Relaxed structures: Cmc21 Cs2S3(010) on P2/c InTaO4(110)

2 cells of Cs2S3(010) on 3 of InTaO4(110), with [100] along [1-10]; the film is strained by −1.4% and −3.4% in the plane and +2.2% along its normal. The learned potential PET-MAD placed the film on the substrate, for up to three pairs of terminations. DFT then relaxed up to 6 Å on each side of the interface, with the rest of the substrate held and the rest of the film rigid, and the same atoms of each slab alone.

The interface (32 Cs, 30 In, 120 O, 48 S and 30 Ta atoms), relaxed in r2SCAN+rVV10:
260
Lattice="-0.1122 7.5374 0 -15.4862 0 0 0 0 56" pbc="T T F"
O -14.136 1.103 7.574
O -8.974 1.103 7.574
O -3.812 1.103 7.574
O -13.677 4.595 7.632
O -8.515 4.595 7.632
O -3.353 4.595 7.632
In -13.888 6.629 8.213
In -8.726 6.629 8.213
In -3.564 6.629 8.213
Ta -14.158 2.865 8.296
Ta -8.996 2.865 8.296
Ta -3.834 2.865 8.296
O -10.716 3.23 8.716
O -5.554 3.23 8.716
O -0.392 3.23 8.716
O -12.036 7.229 8.845
O -6.874 7.229 8.845
O -1.712 7.229 8.845
O -13.279 2.599 9.922
O -8.117 2.599 9.922
O -2.955 2.599 9.922
O -14.911 6.267 10.021
O -9.749 6.267 10.021
O -4.587 6.267 10.021
In -11.435 3.436 10.644
In -6.273 3.436 10.644
In -1.111 3.436 10.644
Ta -11.433 7.185 10.58
Ta -6.271 7.185 10.58
Ta -1.109 7.185 10.58
O -10.599 1.384 10.826
O -5.437 1.384 10.826
O -0.275 1.384 10.826
O -12.371 5.309 10.852
O -7.209 5.309 10.852
O -2.047 5.309 10.852
O -12.985 0.034 11.625
O -7.823 0.034 11.625
O -2.661 0.034 11.625
O -14.802 3.963 11.693
O -9.64 3.963 11.693
O -4.478 3.963 11.693
In -13.999 1.865 11.905
In -8.837 1.865 11.905
In -3.675 1.865 11.905
Ta -14.023 5.675 11.886
Ta -8.861 5.675 11.886
Ta -3.699 5.675 11.886
O -10.495 6.632 12.424
O -5.333 6.632 12.424
O -0.171 6.632 12.424
O -12.233 2.865 12.589
O -7.07 2.865 12.589
O -1.909 2.865 12.589
O -13.277 5.548 13.617
O -8.115 5.548 13.617
O -2.953 5.548 13.617
O -14.968 1.784 13.775
O -9.806 1.784 13.775
O -4.644 1.784 13.775
Ta -11.446 2.767 14.307
Ta -6.284 2.767 14.307
Ta -1.122 2.767 14.307
In -11.502 6.556 14.29
In -6.34 6.556 14.29
In -1.178 6.556 14.29
O -12.387 0.878 14.532
O -7.225 0.878 14.532
O -2.063 0.878 14.532
O -10.696 4.492 14.499
O -5.534 4.492 14.499
O -0.372 4.492 14.499
O -13.087 3.117 15.369
O -7.925 3.117 15.369
O -2.763 3.117 15.369
O -14.89 7.04 15.402
O -9.728 7.04 15.402
O -4.566 7.04 15.402
Ta -14.027 1.229 15.594
Ta -8.865 1.229 15.594
Ta -3.703 1.229 15.594
In -14.083 4.977 15.61
In -8.921 4.977 15.61
In -3.759 4.977 15.61
O -10.506 2.212 16.126
O -5.344 2.212 16.126
O -0.181 2.212 16.126
O -12.309 5.985 16.284
O -7.147 5.985 16.284
O -1.985 5.985 16.284
O -13.277 1.113 17.326
O -8.115 1.113 17.326
O -2.953 1.113 17.326
O -15.08 4.886 17.484
O -9.918 4.886 17.484
O -4.756 4.886 17.484
In -11.502 2.121 18
In -6.34 2.121 18
In -1.178 2.121 18
Ta -11.559 5.87 18.017
Ta -6.396 5.87 18.017
Ta -1.234 5.87 18.017
O -10.696 0.058 18.209
O -5.534 0.058 18.209
O -0.372 0.058 18.209
O -12.499 3.981 18.241
O -7.337 3.981 18.241
O -2.175 3.981 18.241
O -14.89 2.606 19.111
O -9.728 2.606 19.111
O -4.566 2.606 19.111
O -13.199 6.22 19.078
O -8.037 6.22 19.078
O -2.875 6.22 19.078
In -14.084 0.543 19.32
In -8.921 0.543 19.32
In -3.759 0.543 19.32
Ta -14.14 4.332 19.303
Ta -8.977 4.332 19.303
Ta -3.816 4.332 19.303
O -10.618 5.315 19.835
O -5.456 5.315 19.835
O -0.294 5.315 19.835
O -12.309 1.551 19.993
O -7.147 1.551 19.993
O -1.985 1.551 19.993
O -13.364 4.219 21.023
O -8.174 4.236 20.998
O -3.07 4.229 21.031
O -9.94 0.449 21.187
O -4.764 0.448 21.228
O -15.099 0.463 21.205
Ta -11.555 1.421 21.712
Ta -6.382 1.415 21.73
Ta -1.284 1.418 21.746
In -11.597 5.246 21.681
In -6.386 5.247 21.707
In -1.303 5.242 21.693
O -10.791 3.14 21.875
O -5.61 3.126 21.949
O -0.477 3.127 21.916
O -12.619 7.068 22.001
O -7.435 7.068 21.977
O -2.302 7.088 22.009
O -13.178 1.768 22.821
O -8.053 1.778 22.754
O -2.917 1.807 22.783
O -15.006 5.696 22.802
O -9.85 5.725 22.787
In -8.998 3.653 22.908
O -4.658 5.734 22.885
In -14.164 3.63 22.959
Ta -14.308 7.435 23.012
Ta -9.065 7.437 23.038
In -3.843 3.687 23.05
Ta -3.937 7.483 23.158
O -10.644 0.877 23.564
O -0.35 0.853 23.598
O -12.305 4.521 23.646
O -7.218 4.579 23.589
O -2.005 4.578 23.643
O -5.527 0.808 23.682
O -13.759 7.369 24.807
O -8.525 7.398 24.786
O -3.201 7.46 24.847
O -14.783 3.794 24.928
O -9.689 3.879 24.867
O -4.637 3.8 24.985
In -11.801 0.546 25.234
Ta -6.414 4.214 25.237
Ta -1.063 4.224 25.234
Ta -11.404 4.288 25.242
In -6.63 0.51 25.606
In -1.17 0.535 25.554
O -1.797 2.633 25.84
O -7.042 2.597 25.923
O -11.912 2.576 25.953
O -11.458 6.061 25.969
O -6.406 5.865 26.082
O -1.141 5.868 26.092
Cs -3.845 5.966 27.498
Cs -13.772 5.616 27.77
Cs -3.828 2.25 27.877
S -0.564 0.526 28.014
Cs -9.966 1.398 28
S -6.792 0.219 28.166
S -15.076 2.23 28.7
S -0.882 3.821 28.894
S -7.711 3.501 29.091
S -6.661 1.81 29.547
S -10.871 5.872 30.229
S -2.836 5.82 30.546
S -11.829 0.086 30.646
S -12.043 4.199 30.634
S -3.802 0.055 30.699
S -4.165 4.244 30.753
Cs -7.106 6.085 31.275
Cs -14.987 6.093 31.385
Cs -1.451 2.287 31.796
Cs -9.327 2.33 31.93
Cs -13.082 2.197 33.354
Cs -5.338 2.197 33.354
Cs -11.082 5.993 33.675
Cs -3.339 5.993 33.675
S -8.016 0.135 34.424
S -0.273 0.135 34.424
S -8.016 4.314 34.41
S -0.273 4.314 34.41
S -14.656 6.022 34.842
S -6.913 6.022 34.842
S -10.727 2.249 35.868
S -2.984 2.249 35.868
S -11.835 0.543 36.3
S -4.091 0.543 36.3
S -11.941 3.9 36.282
S -4.198 3.9 36.282
Cs -14.899 2.224 37.032
Cs -7.156 2.224 37.032
Cs -9.269 5.968 37.36
Cs -1.526 5.968 37.36
Cs -13.138 5.965 38.953
Cs -5.394 5.965 38.953
Cs -11.026 2.224 39.274
Cs -3.283 2.224 39.274
S -7.96 0.545 40.009
S -0.217 0.545 40.009
S -8.072 3.904 40.023
S -0.329 3.904 40.023
S -14.6 2.253 40.441
S -6.857 2.253 40.441
S -10.783 6.018 41.467
S -3.04 6.018 41.467
S -11.885 0.131 41.881
S -4.141 0.131 41.881
S -11.89 4.311 41.899
S -4.147 4.311 41.899
Cs -14.955 5.993 42.631
Cs -7.212 5.993 42.631
Cs -9.213 2.2 42.959
Cs -1.47 2.2 42.959
Cs -13.033 2.217 44.578
Cs -5.29 2.217 44.578
Cs -11.118 6.003 44.849
Cs -3.374 6.003 44.849
S -7.971 0.137 45.637
S -0.228 0.137 45.637
S -8.051 4.293 45.634
S -0.308 4.293 45.634
S -14.653 5.994 46.051
S -6.91 5.994 46.051
S -10.705 2.212 47.102
S -2.962 2.212 47.102
S -11.865 0.531 47.52
S -4.122 0.531 47.52
S -11.894 3.882 47.482
S -4.151 3.882 47.482
Cs -14.767 2.231 48.236
Cs -7.024 2.231 48.236
Cs -9.428 5.991 48.412
Cs -1.685 5.991 48.412

The strained slab of Cmc21 Cs2S3(010) alone (32 Cs and 48 S atoms), relaxed in r2SCAN+rVV10:
80
Lattice="-0.1122 7.5374 0 -15.4862 0 0 0 0 33.6" pbc="T T F"
Cs -13.327 6.034 6.591
Cs -5.587 6.033 6.592
Cs -10.957 2.24 6.746
Cs -3.212 2.242 6.746
S -8.055 0.551 7.439
S -0.309 0.554 7.436
S -8.071 3.905 7.431
S -0.327 3.909 7.43
S -14.631 2.239 7.848
S -6.89 2.235 7.849
S -10.812 6.018 8.91
S -3.069 6.018 8.909
S -11.882 0.153 9.339
S -4.139 0.153 9.338
S -11.964 4.321 9.322
S -4.221 4.32 9.322
Cs -15.037 6.011 10.096
Cs -7.294 6.009 10.096
Cs -9.199 2.249 10.364
Cs -1.454 2.248 10.362
Cs -13.127 2.207 12.002
Cs -5.383 2.207 12.002
Cs -11.127 6.003 12.323
Cs -3.384 6.003 12.323
S -8.061 0.146 13.072
S -0.318 0.146 13.072
S -8.061 4.325 13.058
S -0.318 4.325 13.058
S -14.701 6.033 13.49
S -6.958 6.033 13.49
S -10.772 2.26 14.516
S -3.029 2.26 14.516
S -11.88 0.553 14.948
S -4.136 0.553 14.948
S -11.986 3.91 14.93
S -4.243 3.91 14.93
Cs -14.944 2.235 15.68
Cs -7.201 2.235 15.68
Cs -9.314 5.979 16.008
Cs -1.571 5.979 16.008
Cs -13.183 5.976 17.601
Cs -5.439 5.976 17.601
Cs -11.071 2.235 17.922
Cs -3.328 2.235 17.922
S -8.005 0.556 18.657
S -0.262 0.556 18.657
S -8.117 3.914 18.672
S -0.374 3.914 18.672
S -14.645 2.264 19.089
S -6.902 2.264 19.089
S -10.828 6.029 20.115
S -3.085 6.029 20.115
S -11.93 0.142 20.529
S -4.186 0.142 20.529
S -11.935 4.322 20.547
S -4.192 4.322 20.547
Cs -15 6.004 21.279
Cs -7.257 6.004 21.279
Cs -9.258 2.211 21.607
Cs -1.515 2.211 21.607
Cs -13.078 2.228 23.226
Cs -5.335 2.228 23.226
Cs -11.162 6.014 23.497
Cs -3.419 6.014 23.497
S -8.016 0.147 24.285
S -0.273 0.147 24.285
S -8.096 4.303 24.282
S -0.353 4.303 24.282
S -14.698 6.005 24.699
S -6.955 6.005 24.699
S -10.75 2.223 25.75
S -3.007 2.223 25.75
S -11.939 3.893 26.13
S -4.196 3.893 26.13
S -11.91 0.541 26.168
S -4.167 0.541 26.168
Cs -14.812 2.242 26.884
Cs -7.069 2.242 26.884
Cs -9.473 6.002 27.06
Cs -1.73 6.002 27.06
